Relaxed surfaces of Zn4MnSe4S (Imm2)

Miller indices refer to the conventional cell with roughly a = 4.0 Å, b = 20.1 Å, c = 5.7 Å. A slab's termination, or an adsorbate's site, needn't be the most stable one. Unless it was free, the lattice is the bulk crystal's, which may come from another functional.

A (010) slab (4 Mn, 4 S, 16 Se and 16 Zn atoms), relaxed in r2SCAN with the first 16 atoms held:
40
Lattice="5.6614 0 0 0 7.981 0 0 0 32.2441" pbc="T T F"
Zn 5.659 0.017 13.139
Se 1.423 2.012 13.083
Zn 5.659 4.007 13.139
Se 1.423 6.003 13.083
Se 4.253 0.02 15.142
Zn 2.828 2.016 15.086
Se 4.253 4.011 15.142
Zn 2.828 6.006 15.086
Zn 0.013 0.022 17.15
Se 1.434 2.017 17.102
Zn 0.013 4.012 17.15
Se 1.434 6.007 17.102
S 4.356 0.022 19.094
Mn 3.007 2.017 19.094
S 4.356 4.013 19.094
Mn 3.007 6.008 19.094
Se 4.355 0.017 6.962
Se 4.355 4.008 6.962
Zn 3.285 2.012 7.689
Zn 3.285 6.003 7.689
Mn 0.163 0.018 9.017
Mn 0.163 4.008 9.017
S 1.524 2.013 9.157
S 1.524 6.003 9.157
Se 4.293 0.017 11.094
Zn 2.858 2.013 11.106
Se 4.293 4.008 11.094
Zn 2.858 6.003 11.106
Zn 0.028 0.022 21.015
Zn 0.028 4.013 21.015
Se 1.459 2.017 21.108
Se 1.459 6.008 21.108
Se 4.251 0.022 23.028
Se 4.251 4.013 23.028
Zn 2.817 2.018 23.195
Zn 2.817 6.008 23.195
Zn 0.412 0.023 24.583
Zn 0.412 4.013 24.583
Se 1.526 2.018 25.254
Se 1.526 6.008 25.254

A (010) slab (4 Mn, 4 S, 16 Se and 16 Zn atoms), relaxed in r2SCAN:
40
Lattice="5.6614 0 0 0 7.981 0 0 0 32.2571" pbc="T T F"
Se 1.495 2.013 7.036
Se 1.495 6.004 7.036
Zn 0.359 0.018 7.647
Zn 0.359 4.009 7.647
Zn 2.77 2.013 9.109
Zn 2.77 6.004 9.109
Se 4.208 0.018 9.198
Se 4.208 4.008 9.198
S 1.484 2.013 11.118
S 1.484 6.004 11.118
Mn 0.131 0.018 11.192
Mn 0.131 4.009 11.192
Zn 2.788 2.014 13.07
Zn 2.788 6.004 13.07
Se 4.208 0.019 13.157
Se 4.208 4.009 13.157
Se 1.371 2.014 15.088
Se 1.371 6.004 15.088
Zn 5.608 0.018 15.17
Zn 5.608 4.009 15.17
Zn 2.777 2.014 17.087
Zn 2.777 6.004 17.087
Se 4.201 0.018 17.169
Se 4.201 4.009 17.169
Se 1.377 2.014 19.1
Se 1.377 6.004 19.1
Zn 5.619 0.018 19.187
Zn 5.619 4.009 19.187
S 4.315 0.019 21.139
Mn 2.961 2.014 21.065
S 4.315 4.009 21.139
Mn 2.961 6.005 21.065
Zn 5.601 0.019 23.148
Se 1.377 2.015 23.059
Zn 5.601 4.01 23.148
Se 1.377 6.005 23.059
Zn 3.19 2.014 24.61
Zn 3.19 6.005 24.61
Se 4.326 0.019 25.221
Se 4.326 4.01 25.221

A (100) slab (12 Mn, 12 S, 48 Se and 48 Zn atoms), relaxed in r2SCAN:
120
Lattice="5.6614 0 0 0 39.8491 0 0 0 24.2586" pbc="T T F"
Se 4.237 2.028 6.942
Se 4.238 17.888 6.941
Se 4.237 21.953 6.942
Se 4.238 37.813 6.941
Se 4.229 6.038 6.966
Se 4.232 13.878 6.967
Se 4.229 25.963 6.966
Se 4.232 33.802 6.967
S 4.342 9.958 7.122
S 4.342 29.882 7.122
Zn 5.337 4.033 7.6
Zn 5.34 15.884 7.599
Zn 5.337 23.958 7.6
Zn 5.34 35.809 7.599
Mn 5.458 -0.004 7.659
Zn 5.355 8.014 7.66
Zn 5.356 11.901 7.662
Mn 5.458 19.921 7.659
Zn 5.355 27.938 7.66
Zn 5.356 31.825 7.662
Zn 2.942 1.952 8.992
Zn 2.936 5.96 9.028
Zn 2.939 13.956 9.029
Zn 2.943 17.966 8.993
Zn 2.942 21.876 8.992
Zn 2.936 25.885 9.028
Zn 2.939 33.881 9.029
Zn 2.943 37.89 8.993
S 1.631 -0.004 9.149
Se 1.512 3.961 9.145
Mn 3.077 9.957 9.138
Se 1.514 15.955 9.144
S 1.631 19.921 9.149
Se 1.512 23.886 9.145
Mn 3.077 29.882 9.138
Se 1.514 35.88 9.144
Se 1.521 7.96 9.206
Se 1.523 11.957 9.207
Se 1.521 27.884 9.206
Se 1.523 31.881 9.207
Mn 0.258 -0.003 11.135
Se 4.342 1.994 11.053
Se 4.324 6.005 11.1
Se 4.326 13.912 11.101
Se 4.344 17.923 11.053
Mn 0.258 19.922 11.135
Se 4.342 21.919 11.053
Se 4.324 25.929 11.1
Se 4.326 33.837 11.101
Se 4.344 37.848 11.053
Zn 0.089 4.009 11.165
Zn 0.096 8.007 11.219
S 4.441 9.959 11.151
Zn 0.098 11.909 11.22
Zn 0.091 15.908 11.164
Zn 0.089 23.934 11.165
Zn 0.096 27.932 11.219
S 4.441 29.883 11.151
Zn 0.098 31.834 11.22
Zn 0.091 35.833 11.164
Zn 2.927 1.948 13.04
Zn 2.929 17.97 13.039
Zn 2.927 21.872 13.04
Zn 2.929 37.895 13.039
S 1.61 -0.004 13.108
Zn 2.92 5.946 13.094
Mn 3.089 9.957 13.123
Zn 2.922 13.971 13.095
S 1.61 19.921 13.108
Zn 2.92 25.87 13.094
Mn 3.089 29.882 13.123
Zn 2.922 33.896 13.095
Se 1.493 3.95 13.158
Se 1.512 7.961 13.205
Se 1.514 11.956 13.206
Se 1.496 15.967 13.158
Se 1.493 23.875 13.158
Se 1.512 27.885 13.205
Se 1.514 31.881 13.206
Se 1.496 35.892 13.158
Mn 0.246 -0.002 15.121
Se 4.352 1.995 15.052
Se 4.342 5.994 15.114
S 4.461 9.959 15.11
Se 4.345 13.924 15.114
Se 4.354 17.923 15.052
Mn 0.246 19.922 15.121
Se 4.352 21.92 15.052
Se 4.342 25.918 15.114
S 4.461 29.883 15.11
Se 4.345 33.849 15.114
Se 4.354 37.847 15.052
Zn 0.106 3.995 15.23
Zn 0.108 15.923 15.23
Zn 0.106 23.919 15.23
Zn 0.108 35.848 15.23
Zn 0.111 8.003 15.266
Zn 0.112 11.914 15.266
Zn 0.111 27.928 15.266
Zn 0.112 31.838 15.266
Zn 2.525 1.941 16.599
Mn 2.627 9.959 16.599
Zn 2.526 17.979 16.597
Zn 2.525 21.866 16.599
Mn 2.627 29.883 16.599
Zn 2.526 37.903 16.597
Zn 2.507 5.922 16.658
Zn 2.509 13.995 16.659
Zn 2.507 25.846 16.658
Zn 2.509 33.92 16.659
S 1.512 -0.003 17.137
S 1.512 19.922 17.137
Se 1.398 3.917 17.293
Se 1.406 7.926 17.317
Se 1.407 11.991 17.317
Se 1.401 16.002 17.291
Se 1.398 23.841 17.293
Se 1.406 27.851 17.317
Se 1.407 31.916 17.317
Se 1.401 35.926 17.291

A (152) slab (6 Mn, 6 S, 24 Se and 24 Zn atoms), relaxed in r2SCAN with the first 20 atoms held:
60
Lattice="9.7851 0 0 -3.2384 11.5114 0 0 0 24.4105" pbc="T T F"
Zn -0.021 6.826 11.136
Se 0.802 9.144 11.14
Zn 6.522 11.459 11.139
Se 0.782 2.261 11.166
Zn 3.232 2.305 11.185
S 3.995 4.526 11.23
Se 7.314 6.864 11.164
Zn 3.254 9.196 11.16
Se 4.07 11.503 11.174
Mn 6.403 4.499 11.276
Zn 3.233 5.669 13.134
Se 4.057 7.987 13.138
Zn -0.008 10.302 13.137
Se 4.037 1.105 13.164
Zn 6.487 1.148 13.184
S 7.25 3.369 13.228
Se 0.784 5.708 13.162
Zn 6.508 8.039 13.159
Se -2.461 10.346 13.172
Mn -0.127 3.342 13.274
Se 7.263 0.059 6.984
Se 0.73 2.394 7.025
Se 3.995 4.644 7.007
Se 0.765 9.248 7.003
S 7.254 6.875 7.174
Zn 9.534 0.313 7.636
Zn 3.017 2.58 7.644
Zn 3.042 9.507 7.626
Zn 6.25 4.918 7.688
Mn -0.253 7.093 7.686
Zn 6.531 1.078 9.067
Zn 0.013 3.431 9.113
Zn 6.529 7.97 9.069
Se -2.436 10.293 9.149
Zn 0.027 10.291 9.069
Se 4.07 1.107 9.202
Se 7.332 3.395 9.194
Mn 3.194 5.614 9.201
Se 4.073 8.004 9.181
S 0.783 5.655 9.258
Se 4.064 4.524 15.143
Se 7.333 6.816 15.122
Se 0.813 9.146 15.146
Se 4.073 11.433 15.14
S 0.72 2.194 15.209
Zn 6.53 4.481 15.21
Zn 0.007 6.826 15.242
Zn 3.28 9.105 15.212
Mn 3.126 2.172 15.318
Zn 6.527 11.459 15.26
Zn -0.247 3.676 16.662
Zn 3.022 6.033 16.677
Zn 6.275 8.3 16.67
Zn -0.273 10.621 16.686
Mn 6.13 1.407 16.754
S 3.891 1.082 17.275
Se 7.26 3.529 17.325
Se 0.745 5.745 17.298
Se 3.996 8.098 17.316
Se -2.543 10.375 17.323

A (110) slab (8 Mn, 8 S, 32 Se and 32 Zn atoms), relaxed in r2SCAN with the first 38 atoms held:
80
Lattice="10.5485 0 0 3.0384 10.9074 0 0 0 29.929" pbc="T T F"
Se 1.498 1.032 11.444
Se 3.017 6.486 11.444
Zn 4.547 4.613 11.84
Zn 6.067 10.067 11.84
Se 6.817 5.44 12.232
Se 8.336 10.893 12.232
Zn 8.332 3.543 12.626
Zn 9.851 8.996 12.626
S 10.522 4.301 13.008
S 12.041 9.755 13.008
Zn 1.456 2.52 13.391
Zn 2.975 7.973 13.391
Se 3.734 3.36 13.785
Se 5.253 8.814 13.785
Zn 5.249 1.479 14.177
Zn 6.768 6.933 14.177
Se 7.527 2.291 14.573
Se 9.046 7.745 14.573
Mn 8.986 0.252 14.965
Mn 10.505 5.706 14.965
Se 0.74 1.243 15.356
Se 2.26 6.697 15.356
Zn 3.79 4.824 15.753
Zn 5.309 10.278 15.753
Se 4.54 0.197 16.144
Se 6.059 5.651 16.144
Zn 7.574 3.754 16.538
Zn 9.094 9.207 16.538
S 9.764 4.512 16.921
S 11.284 9.966 16.921
Zn 11.247 2.731 17.303
Zn 12.766 8.184 17.303
Se 2.976 3.571 17.697
Se 4.495 9.025 17.697
Zn 4.491 1.69 18.089
Zn 6.011 7.144 18.089
Se 6.77 2.502 18.485
Se 8.289 7.956 18.485
Se 3.934 6.738 7.278
Se 2.22 0.652 7.408
Mn 4.372 9.275 7.93
Se 6.246 0.038 8.138
Se 7.635 5.363 8.145
Zn 5.282 5.051 8.368
Zn 7.042 10.379 8.43
S 11.282 4.113 9.004
Zn 9.067 3.751 9.137
S 12.753 9.553 9.106
Zn 10.473 9.221 9.172
Zn 2.034 2.225 9.313
Zn 2.966 7.368 9.299
Se 4.403 3.237 9.773
Se 6.08 8.654 9.857
Zn 5.97 1.366 10.208
Zn 7.533 6.689 10.177
Se 8.275 2.072 10.676
Se 9.821 7.491 10.672
Mn 11.303 5.382 11.003
Mn 9.778 0.038 11.068
Mn 8.141 0.395 18.917
Mn 9.708 5.923 18.87
Se 10.509 1.432 19.246
Se 12.04 6.891 19.268
Zn 3.033 5.029 19.742
Zn 4.601 10.528 19.734
Se 5.297 5.921 20.064
Se 3.873 0.445 20.152
Zn 7.334 3.201 20.632
Zn 8.403 9.268 20.606
Zn 10.9 3.199 20.797
S 9.116 4.676 20.845
Zn 12.185 8.781 20.756
S 10.482 10.232 20.907
Zn 5.3 7.9 21.49
Zn 4.149 2.431 21.563
Se 2.316 3.948 21.816
Se 3.652 9.521 21.761
Mn 7.089 5.584 21.979
Se 7.445 8.005 22.507
Se 6.169 3.176 22.65
